Relaxed structures: amorphous Hf85Si15 oxynitride with 22% N

A learned potential made each cell by melting and quenching, and DFT then relaxed it at 0 K.

A cell of the glass, with its volume free (Hf30N14O49Si5), relaxed in r2SCAN+rVV10:
98
Lattice="10.8855 0 0 0 10.8855 0 0 0 10.8855" pbc="T T T"
O 3.31 1.724 0.054
N 3.518 7.31 0.314
N 3.116 9.961 0.272
Hf 10.102 3.166 0.579
O 1.18 4.079 0.583
Si 4.83 6.142 0.559
O 0.19 9.917 0.655
N 3.841 4.782 0.829
Hf 9.932 6.35 0.796
Hf 7.743 1.028 1.077
Hf 4.622 0.14 1.193
Hf 7.544 8.767 1.184
Hf 2.834 3.181 1.434
O 0.946 6.941 1.463
Hf 2.073 8.632 1.515
O 1.134 1.48 1.573
O 5.893 6.722 1.664
O 9.893 4.721 2.038
O 5.812 9.462 1.971
O 4.458 2.135 2.159
O 8.765 7.32 2.213
N 9.281 2.037 2.25
N 8.585 10.294 2.3
Hf 10.658 0.143 2.358
O 6.53 1.17 2.861
O 3.41 8.47 2.966
O 1.276 9.819 3.064
Hf 5.274 7.72 3.39
O 4.173 0.141 3.519
Si 5.045 1.505 3.517
O 2.677 3.55 3.482
Hf 9.255 3.705 3.649
Si 8.521 7.038 3.857
Hf 8.062 0.458 4.069
O 4.682 5.959 4.137
O 7.159 7.889 4.061
O 8.377 5.45 4.16
O 0.135 3.521 4.417
O 10.047 0.253 4.453
O 1.522 1.261 4.509
Si 1.604 2.912 4.528
Hf 2.782 9.76 4.523
O 9.742 7.69 4.714
O 8.079 2.406 4.811
O 5.143 2.46 4.797
Hf 4.202 4.367 5.126
O 4.722 8.663 5.222
O 2.104 7.925 5.294
Si 0.364 0.554 5.513
O 6.797 10.861 5.461
O 2.348 3.383 5.879
Hf 0.18 7.941 6.141
N 0.987 10.022 6.092
O 3.628 10.633 6.202
Hf 6.737 2.46 6.393
Hf 3.651 7.446 6.542
O 0.014 1.685 6.583
O 5.723 4.172 6.626
N 3.563 5.49 6.655
N 0.542 6.128 6.932
Hf 5.563 10.012 6.87
Hf 1.79 4.583 7.465
N 5.882 1.107 7.664
Hf 2.286 10.303 7.723
N 8.163 2.74 7.845
N 5.257 7.773 7.864
O 9.853 8.11 7.958
O 2.68 8.332 8.123
O 7.205 9.596 8.147
Hf 10.082 2.138 8.306
O 3.478 3.29 8.267
O 7.955 5.862 8.303
O 0.052 4.005 8.361
Hf 4.671 4.867 8.4
O 9.375 0.207 8.517
Hf 10.051 5.982 8.51
O 4.285 10.358 8.647
O 2.349 1.118 8.721
Hf 7.016 7.656 8.846
Hf 7.398 0.672 9.044
O 2.754 5.542 9.037
Hf 4.379 1.674 9.118
O 0.86 10.013 9.175
O 5.727 3.357 9.382
Hf 7.652 3.986 9.447
Hf 9.9 9.439 9.564
Hf 4.172 8.597 9.689
O 5.701 5.929 9.995
O 0.325 6.679 9.982
O 0.107 1.875 10.102
N 8.369 2.276 10.443
N 9.299 4.857 10.396
O 6.104 8.522 10.415
O 8.758 7.794 10.514
Hf 1.579 0.55 10.592
N 5.941 0.775 10.681
O 8.251 10.302 10.675
Hf 2.069 5.828 10.883

A cell of the glass, with its volume free (Hf30N14O51Si6), relaxed in r2SCAN+rVV10:
101
Lattice="10.7819 0 0 0 10.7819 0 0 0 10.7819" pbc="T T T"
O 0.316 2.192 0.101
Hf 2.453 2.398 0.094
O 7.06 2.18 0.23
Hf 5.688 7.012 0.157
O 7.705 7.885 0.201
O 1.432 8.524 0.475
Hf 3.472 9.249 0.663
Hf 2.566 5.641 0.897
Hf 0.21 0.16 1
Hf 10.186 3.805 0.992
N 2.388 0.559 1.128
N 3.927 7.222 1.236
O 9.604 8.996 1.189
O 5.24 0.184 1.447
Hf 7.228 0.491 1.441
O 0.539 5.312 1.484
O 9.311 1.085 1.702
N 3.103 3.734 1.67
Si 8.154 8.041 1.8
O 5.85 4.277 1.859
O 8.525 3.902 2.07
O 6.579 6.991 2.073
Hf 0.213 7.856 2.53
O 0.257 2.887 2.637
O 7.51 9.427 2.576
Si 4.457 3.917 2.719
N 9.086 6.928 2.698
O 0.623 9.893 2.676
Hf 3.724 0.653 2.752
O 1.935 6.603 2.825
O 3.604 9.334 2.755
Hf 7.547 5.429 2.976
O 7.283 1.63 3.109
Hf 4.036 7.275 3.378
Hf 9.209 2.367 3.492
O 4.715 2.454 3.461
Hf 1.128 4.612 3.603
O 4.222 5.249 3.615
O 2.454 0.423 4.331
O 9.88 4.273 4.277
O 5.201 0.001 4.449
O 9.784 0.652 4.412
O 5.63 7.97 4.382
O 0.307 8.31 4.49
Hf 6.903 9.344 4.547
O 2.13 3.3 4.636
Hf 0.674 10.333 4.679
Hf 6.284 1.733 4.844
O 6.985 4.916 4.767
O 0.914 5.788 5.221
N 3.283 7.712 5.29
O 8.204 2.484 5.398
O 8.105 8.195 5.553
Hf 3.644 9.837 5.616
O 7.263 0.154 5.884
Hf 9.949 5.021 6.137
O 5.41 2.821 6.219
Hf 1.289 7.59 6.233
N 1.738 9.588 6.324
Hf 9.129 0.899 6.408
Hf 1.891 2.501 6.372
O 0.488 0.989 6.454
Hf 6.473 4.591 6.741
Si 4.175 7.272 6.746
O 3.366 0.885 6.82
O 10.118 7.048 6.794
Si 8.954 8.241 6.923
O 9.689 9.733 6.935
N 0.389 3.756 7.108
N 4.641 8.881 7.232
N 5.046 5.922 7.316
N 8.325 5.089 7.427
O 3.216 3.55 7.54
O 2.694 6.757 7.473
Hf 4.552 2.084 7.986
Hf 1.375 10.492 8.153
N 9.088 1.64 8.308
N 8.202 7.976 8.394
O 0.997 8.454 8.46
O 5.583 0.303 8.553
N 6.324 3.141 8.565
Hf 3.226 5.23 8.612
Si 4.695 9.638 8.749
O 1.615 1.701 8.759
Hf 10.645 2.851 8.828
Hf 7.303 1.393 9.166
Hf 8.584 6.024 9.16
O 3.141 10.137 9.233
O 10.716 10.352 9.831
O 9.698 4.341 9.889
O 2.087 6.544 9.873
Si 0.972 7.696 9.877
Hf 9.04 9.072 9.885
O 4.254 2.476 10.006
O 1.942 4.17 9.982
O 10.227 7.168 10.06
N 5.065 8.751 10.131
O 4.431 5.34 10.254
O 7.005 5.44 10.256
O 7.767 10.556 10.365
Hf 5.857 3.762 10.521

A cell of the glass, with its volume free (Hf30N14O49Si5), relaxed in r2SCAN+rVV10:
98
Lattice="10.6349 0 0 0 10.6349 0 0 0 10.6349" pbc="T T T"
O 1.175 0.135 0.143
O 6.585 4.912 0.068
O 5.164 9.821 0.055
O 2.35 8.479 0.277
Hf 8.648 8.539 0.283
Hf 0.732 7.06 0.438
Hf 4.704 5.157 0.657
O 9.173 6.661 0.759
O 0.705 2.804 0.938
O 6.71 1.017 1.11
N 8.646 3.632 1.252
N 3.397 0.378 1.481
O 10.486 8.839 1.475
Si 9.966 2.679 1.77
O 2.937 4.347 1.758
Hf 1.751 9.771 1.838
Hf 3.857 2.395 1.907
O 7.713 9.208 1.86
Hf 5.465 10.335 2.013
O 5.546 3.82 2.147
N 0.66 5.997 2.237
O 9.289 1.304 2.266
Hf 9.149 5.421 2.4
Hf 7.126 2.175 2.679
O 4.466 6.214 2.932
O 5.095 8.67 2.907
Hf 9.163 9.981 3.097
N 5.183 1.501 3.204
O 10.387 3.497 3.204
O 7.596 6.368 3.21
O 2.473 8.141 3.156
Hf 1.678 4.317 3.265
O 0.643 10.471 3.357
Si 4.026 7.687 3.526
O 2.759 2.596 3.64
O 7.404 0.376 3.704
O 7.847 3.838 3.778
Hf 6.021 5.045 3.771
O 9.546 8.066 3.888
Hf 0.809 7.123 4.078
O 9.754 5.626 4.524
N 1.967 5.589 4.78
Hf 4.274 2.069 5.021
Hf 8.319 7.018 5.109
Hf 9.487 3.553 5.244
N 5.288 3.828 5.179
O 4.233 8.034 5.162
O 9.354 10.255 5.163
Hf 0.769 0.003 5.343
N 6.305 6.363 5.442
O 0.294 1.969 5.531
O 1.091 8.561 5.558
O 7.03 8.745 5.625
Hf 7.484 0.195 5.793
O 2.742 0.378 5.831
O 5.414 0.495 5.867
O 8.217 2.079 5.873
Si 5.671 7.819 5.97
O 3.025 2.935 6.498
O 8.202 4.483 6.691
Hf 2.281 4.965 6.748
N 0.194 4.193 6.806
Hf 6.006 4.877 6.909
O 9.543 7.15 6.887
Hf 4.099 10.123 7.08
O 0.359 10.356 7.417
Hf 1.101 2.295 7.454
Hf 0.545 8.262 7.482
O 4.125 5.56 7.591
N 5.182 8.219 7.584
O 5.842 3.089 7.743
O 7.568 0.482 7.822
Hf 8.044 2.57 7.948
N 1.554 6.571 7.875
Hf 9.85 5.421 8.051
O 6.984 6.28 8.16
O 2.702 9.064 8.34
O 10.008 1.925 8.532
N 4.692 0.593 8.647
Hf 3.996 2.615 8.573
N 2.104 3.714 8.577
O 2.267 1.162 8.754
Hf 3.331 7.135 8.796
Si 6.197 7.495 8.839
O 8.65 4.239 9.168
Hf 10.465 0.12 9.37
O 10.388 8.501 9.437
O 7.197 8.574 9.511
Hf 6.681 0.358 9.725
N 7.188 2.321 9.769
O 0.266 5.439 9.896
O 5.082 6.919 9.939
Hf 3.22 10.388 10.038
O 8.752 10.516 10.262
Si 7.71 3.771 10.45
N 4.017 3.349 10.48
Hf 1.817 4.157 10.46
O 2.76 6.01 10.484

A cell of the glass, with its volume free (Hf30N14O49Si5), relaxed in r2SCAN+rVV10:
98
Lattice="10.614 0 0 0 10.614 0 0 0 10.614" pbc="T T T"
Si 7.809 1.062 0.006
O 6.194 4.423 0.002
O 3.753 9.57 0.191
O 8.791 2.326 0.513
O 8.538 5.423 0.46
O 6.213 1.297 0.628
O 0.524 9.154 0.553
Hf 2.759 5.308 0.688
N 3.205 3.157 0.801
O 0.481 3.831 0.796
O 0.799 1.403 1.115
Hf 6.638 6.177 1.113
Hf 2.159 10.376 1.068
Hf 10.389 5.603 1.338
O 8.046 10.578 1.346
Hf 9.263 8.942 1.489
O 4.604 5.905 1.774
Hf 10.141 2.512 2.211
O 1.688 5.749 2.348
O 7.709 7.639 2.262
N 3.198 0.884 2.519
Si 3.116 2.554 2.48
O 10.15 7.298 2.456
O 2.362 9.066 2.625
Hf 6.484 0.641 2.688
O 6.967 5.285 2.925
O 7.774 2.211 2.996
O 5.367 9.45 3.004
N 9.812 4.486 3.137
O 10.284 9.777 3.059
N 4.499 3.263 3.217
O 1.769 3.045 3.413
Hf 4.985 5.259 3.612
Hf 8.673 6.338 3.797
Hf 0.928 8.256 3.817
O 7.699 10.246 3.934
Hf 3.596 10.088 4.047
O 5.232 0.958 4.324
N 10.124 1.859 4.251
Hf 1.219 5.07 4.251
O 3.185 5.682 4.481
Hf 8.438 3.234 4.6
Hf 6.436 8.683 4.559
Si 4.865 2.497 4.691
Hf 9.514 10.592 4.765
N 0.096 6.63 4.946
N 5.598 6.771 4.936
O 2.652 8.362 4.937
O 6.316 3.148 5.14
N 8.122 7.64 5.241
O 8.127 5.07 5.408
O 0.208 9.204 5.446
O 2.245 0.276 5.506
Hf 1.334 2.084 5.504
N 3.668 2.632 5.847
O 0.612 3.982 5.889
Hf 3.812 7.14 5.938
N 4.986 9.329 5.867
O 8.365 2.515 6.52
Hf 9.764 7.846 6.517
O 8.417 9.916 6.456
Hf 6.921 6.231 6.58
O 10.541 0.904 6.71
O 5.428 4.783 6.81
O 6.355 0.971 7.092
N 2.625 5.763 7.067
Si 5.274 10.363 7.164
Hf 6.468 3.105 7.275
Si 3.531 2.153 7.454
Hf 8.653 0.823 7.609
O 3.839 0.477 7.658
N 1.859 2.222 7.727
Hf 0.966 4.816 7.713
O 4.994 7.029 7.744
Hf 1.605 10.525 7.671
O 8.03 7.455 7.791
O 10.576 6.545 7.997
O 10.537 9.259 8.034
O 7.598 4.698 8.07
Hf 4.049 5.191 8.279
N 4.603 2.961 8.548
O 2.41 8.643 8.538
O 5.715 9.49 8.503
O 10.295 3.506 8.949
O 7.348 2.302 9.156
Hf 7.559 8.664 9.233
O 2.27 4.379 9.346
N 8.299 10.573 9.44
Hf 0.568 8.015 9.475
Hf 4.287 8.307 9.462
O 1.746 0.52 9.622
Hf 8.466 3.939 9.689
Hf 1.362 2.539 9.955
O 3.814 6.392 9.978
O 9.146 7.937 10.309
O 6.214 7.72 10.407
Hf 5.102 2.82 10.521
O 1.087 6.372 10.564

A cell of the glass, with its volume free (Hf30N14O49Si5), relaxed in r2SCAN+rVV10:
98
Lattice="10.8088 0 0 0 10.8088 0 0 0 10.8088" pbc="T T T"
O 7.416 5.341 0.137
O 9.834 4.936 0.166
O 4.723 0.296 0.319
O 5.616 3.479 0.524
N 8.129 2.159 0.679
Hf 4.614 5.336 0.678
Hf 0.239 9.908 0.67
O 4.126 7.284 0.817
Hf 5.039 9.131 0.839
Hf 4.15 2.194 1.024
Hf 0.843 4.346 1
Si 8.729 5.81 1.033
N 3.036 4.115 1.131
Si 7.981 8.774 1.227
N 8.963 10.152 1.239
N 8.968 7.413 1.479
N 1.522 8.601 1.661
Hf 6.93 3.542 2.105
O 0.266 0.443 2.24
O 6.669 8.717 2.214
O 10.788 2.9 2.269
O 5.882 5.473 2.262
O 8.544 4.878 2.384
Hf 9.083 1.066 2.568
O 5.579 2.006 2.566
N 0.417 5.605 2.616
O 4.392 9.563 2.745
O 3.122 1.847 2.764
Hf 10.249 7.433 3.333
O 7.582 0.158 3.446
Hf 2.588 8.808 3.401
Hf 1.32 1.571 3.53
O 3.634 6.853 3.582
O 8.369 2.829 3.684
Hf 10.018 4.169 3.785
Hf 2.103 5.583 3.849
Hf 6.144 9.67 3.992
O 6.169 3.842 4.058
Hf 5.356 5.825 4.119
Hf 4.579 2.381 4.306
O 1.173 3.632 4.336
O 1.223 7.535 4.251
O 1.913 10.524 4.306
O 10.253 1.256 4.482
O 3.76 4.339 4.45
O 9.51 6.044 4.579
O 9.184 8.726 4.57
N 6.073 7.69 4.749
O 4.948 0.37 5.043
O 2.766 1.891 5.388
Hf 7.486 3.466 5.563
O 3.237 8.842 5.68
O 1.975 5.663 5.859
O 7.171 10.03 5.892
Si 8.528 9.074 6.033
N 9.638 3.843 6.066
N 6.917 5.369 6.116
O 5.66 2.645 6.22
Hf 2.962 10.781 6.154
Hf 9.855 1.202 6.34
Hf 1.969 3.624 6.304
Si 6.429 7.073 6.298
O 7.983 1.688 6.441
Hf 9.158 6.178 6.601
Hf 3.058 7.163 6.683
O 9.664 10.021 6.849
Hf 6.224 0.733 6.917
O 10.63 7.396 6.936
N 7.878 7.764 6.915
O 0.685 2.066 7.103
N 4.95 6.68 7.112
N 3.498 3.812 7.523
O 4.39 0.186 7.644
Si 10.168 3.877 7.714
Hf 5.316 4.641 7.708
N 1.739 10.656 7.912
O 0.91 4.363 7.965
Hf 0.486 8.883 8.079
O 2.2 7.715 8.325
O 9.201 5.062 8.354
O 6.806 3.643 8.588
O 6.943 0.54 8.736
O 9.632 2.62 8.664
Hf 0.6 1.377 9.163
Hf 3.405 0.135 9.426
Hf 2.637 4.074 9.384
O 4.445 5.169 9.504
O 9.898 0.212 9.649
O 3.441 2.18 9.813
Hf 8.223 3.762 9.891
N 0.322 8.497 9.982
O 3.639 9.082 10.07
O 0.992 3.026 10.222
Hf 8.016 0.359 10.374
O 1.745 5.727 10.382
Hf 2.137 7.676 10.536
O 1.647 0.347 10.588
O 6.994 9.195 10.703

A cell of the glass, with its volume free (Hf30N14O51Si6), relaxed in r2SCAN+rVV10:
101
Lattice="10.7919 0 0 0 10.7919 0 0 0 10.7919" pbc="T T T"
N 0.27 9.053 0.055
N 7.04 6.146 0.234
O 2.614 2.564 0.251
Hf 0.121 7.077 0.516
Hf 6.863 0.322 0.56
O 4.939 0.823 0.92
O 8.703 4.399 0.87
Hf 9.129 2.45 1.009
O 0.277 2.856 1.057
O 0.779 5.253 1.071
O 2.154 7.363 1.284
O 9.032 7.467 1.264
N 2.521 10.214 1.451
Hf 1.318 1.235 1.569
O 10.142 0.563 1.711
O 4.731 5.302 1.831
Hf 2.709 5.515 1.871
Hf 9.419 9.419 1.88
O 7.488 1.86 2.046
O 7.312 9.78 1.997
Hf 7.904 5.899 2.146
Hf 4.077 0.567 2.747
O 0.283 8.406 2.658
Hf 2.449 8.58 2.864
O 4.585 2.525 2.955
O 6.477 7.15 3.097
O 1.84 4.293 3.196
O 6.971 4.481 3.308
O 4.335 9.321 3.37
N 2.07 1.122 3.477
O 3.361 6.73 3.486
O 5.883 0.439 3.739
O 9.093 6.314 3.74
O 8.722 8.909 3.722
Hf 6.488 9.181 3.675
Hf 6.279 2.519 3.778
Hf 5.265 5.674 3.883
Hf 10.33 7.981 4.56
Si 1.334 4.55 4.693
O 1.683 8.359 4.792
O 0.237 5.691 5.026
Si 1.898 1.631 5.086
O 5.286 4.014 5.183
O 2.703 5.196 5.408
O 5.104 7.046 5.394
O 7.128 9.853 5.525
O 3.42 2.107 5.617
N 1.072 3.106 5.615
Hf 8.894 5.398 5.571
O 10.126 9.977 5.583
O 9.126 3.435 5.796
Hf 3.052 7.23 5.789
O 6.523 1.898 5.855
N 1.711 0.372 6.314
O 7.01 5.506 6.273
N 9.32 7.399 6.305
Si 6.681 0.38 6.432
Si 0.196 10.585 6.839
Hf 3.003 3.838 6.938
Hf 8.465 9.145 6.97
O 5.255 10.585 7.006
Hf 6.079 3.736 7.077
Hf 3.589 0.812 7.202
O 1.623 6.968 7.249
Hf 10.379 3.17 7.337
Hf 5.715 6.79 7.407
N 3.974 8.172 7.433
N 7.897 0.339 7.601
O 9.681 5.165 7.616
N 4.087 5.416 7.654
O 10.471 1.139 7.77
N 4.408 2.624 7.968
Hf 10.559 7.057 7.96
N 10.425 9.345 8.02
N 7.003 8.275 8.213
O 7.736 3.014 8.262
O 1.509 3.7 8.262
O 6.527 5.157 8.674
Si 7.648 1.472 8.82
Hf 2.938 6.773 8.893
Hf 4.773 9.301 8.949
O 3.661 0.26 9.118
O 6.195 1.005 9.461
O 10.072 3.638 9.557
Hf 8.381 4.922 9.603
O 0.964 6.312 9.56
O 9.26 6.804 9.618
O 4.903 7.163 9.591
Hf 10.147 10.587 9.672
O 2.808 8.766 9.795
Hf 4.358 2.026 10.086
O 1.224 0.428 10.21
N 8.597 1.338 10.218
Hf 7.417 7.99 10.231
Hf 1.188 3.981 10.338
O 3.094 5.214 10.499
O 5.656 3.405 10.57
Hf 5.251 5.313 10.578
O 5.944 9.333 10.631
Si 1.861 9.718 10.75
O 8.55 9.67 10.657
